Relaxed point defects in BiNb3O16Na9Li3 (R3m)

Each is one defect in a periodic cell, named by the atoms that it adds and removes. Nearby atoms may have rearranged, and its site needn't be the most stable one. Unless it was free, the lattice is the bulk crystal's, which may come from another functional.

One O vacancy (Bi4Li12Na36Nb12O63), relaxed in r2SCAN:
127
Lattice="6.3966 -11.0793 0 -12.7932 0 0 25.5865 -14.7724 -10.6232" pbc="T T T"
O 20.699 -24.979 -10.287
O 25.585 -16.515 -10.287
O 19.204 -22.476 -10.123
O 20.747 -19.365 -10.066
O 17.712 -19.337 -10.099
O 19.205 -16.75 -10.099
O 22.671 -16.473 -10.123
O 15.667 -16.432 -10.049
O 11.501 -14.026 -9.962
O 15.731 -22.166 -9.719
O 22.61 -22.146 -9.715
O 14.236 -19.601 -9.715
O 24.087 -19.587 -9.715
O 17.696 -13.607 -9.715
O 20.666 -13.62 -9.719
O 25.553 -22.139 -9.606
Li 22.325 -20.276 -8.89
Nb 23.843 -23.125 -8.708
Nb 27.295 -23.145 -8.696
Na 19.177 -20.381 -8.701
Nb 25.552 -20.165 -8.708
Na 17.576 -17.534 -8.662
Na 20.842 -17.496 -8.701
Na 17.58 -23.004 -8.596
Na 20.772 -22.974 -8.579
Li 15.811 -20.457 -8.633
Na 14.484 -17.657 -8.608
Na 23.885 -17.581 -8.579
Na 16.137 -14.794 -8.608
Na 22.316 -14.802 -8.596
Li 19.225 -14.543 -8.633
Bi 12.767 -14.757 -8.405
O 12.794 -18.734 -7.472
O 9.313 -12.763 -7.462
O 16.225 -12.792 -7.472
O 24.2 -21.358 -7.398
O 14.178 -21.34 -7.434
O 19.173 -12.688 -7.434
O 11.187 -15.67 -7.312
O 12.767 -12.932 -7.312
O 9.34 -18.467 -7.084
O 7.834 -15.856 -7.112
O 11.252 -9.936 -7.112
O 14.266 -9.934 -7.084
O 16.218 -18.456 -7.037
O 19.177 -18.458 -6.966
O 17.696 -15.896 -7.037
Li 9.617 -16.55 -6.281
Li 12.745 -11.133 -6.281
Nb 17.468 -19.476 -6.054
Nb 20.897 -19.451 -6.071
Nb 19.204 -16.469 -6.054
Na 12.677 -16.777 -5.966
Na 11.118 -13.805 -5.97
Na 14.471 -13.669 -5.966
Na 4.72 -13.886 -5.903
Na 8.125 -13.899 -5.87
Na 9.702 -11.166 -5.87
Na 3.108 -11.109 -5.906
Bi 6.382 -11.071 -5.876
Na 4.778 -8.216 -5.906
Na 7.989 -8.224 -5.903
Li 16.317 -16.807 -5.746
O 7.753 -17.659 -4.769
O 17.777 -17.65 -4.772
O 6.41 -15.081 -4.811
O 4.872 -11.946 -4.772
O 7.887 -11.939 -4.798
O 6.385 -9.326 -4.772
O 2.905 -9.064 -4.82
O 9.869 -9.09 -4.811
O 12.773 -8.964 -4.769
O 14.339 -17.317 -4.5
O 15.77 -14.839 -4.5
O 9.853 -14.821 -4.396
O 11.365 -12.202 -4.396
O 12.827 -14.792 -4.328
O 1.52 -12.205 -4.341
O 4.933 -6.293 -4.341
Nb 14.522 -15.771 -3.442
Na 6.415 -12.977 -3.394
Li 3.204 -12.948 -3.352
Nb 0.021 -12.779 -3.366
Na 4.761 -10.135 -3.353
Na 8.049 -10.146 -3.394
Li 6.418 -7.38 -3.352
Nb 4.681 -4.708 -3.366
Na 1.685 -10.203 -3.264
Na 3.283 -7.437 -3.264
Na 4.82 -15.579 -3.242
Na 8.003 -15.592 -3.246
Li 9.714 -12.994 -3.18
Na 11.107 -10.214 -3.246
Na 9.505 -7.465 -3.242
Bi 0.007 -7.39 -3.223
O -3.466 -5.385 -2.19
O 1.413 -13.992 -2.114
O 11.425 -13.983 -2.119
O 0.006 -11.39 -2.126
O -1.498 -8.258 -2.125
O 1.53 -8.27 -2.102
O 0.006 -5.653 -2.125
O 3.47 -5.389 -2.126
O 6.428 -5.307 -2.114
O 4.816 -13.6 -1.871
O 7.789 -8.45 -1.871
O 7.977 -13.617 -1.832
O 9.384 -11.179 -1.832
O 3.452 -11.064 -1.72
O 6.386 -11.073 -1.676
O 4.911 -8.537 -1.72
Li 3.171 -9.217 -0.961
Li -3.43 -9.404 -0.777
Li 0.033 -3.407 -0.777
Nb 4.702 -12.097 -0.74
Nb 8.093 -12.059 -0.745
Na -0.016 -9.29 -0.717
Nb 6.43 -9.103 -0.74
Na -1.647 -6.435 -0.726
Na 1.641 -6.42 -0.717
Na -8.102 -6.533 -0.569
Na -4.71 -6.514 -0.635
Na -9.673 -3.753 -0.567
Bi -6.358 -3.716 -0.571
Na -3.11 -3.743 -0.635
Na -7.984 -0.826 -0.567
Na -4.79 -0.797 -0.569
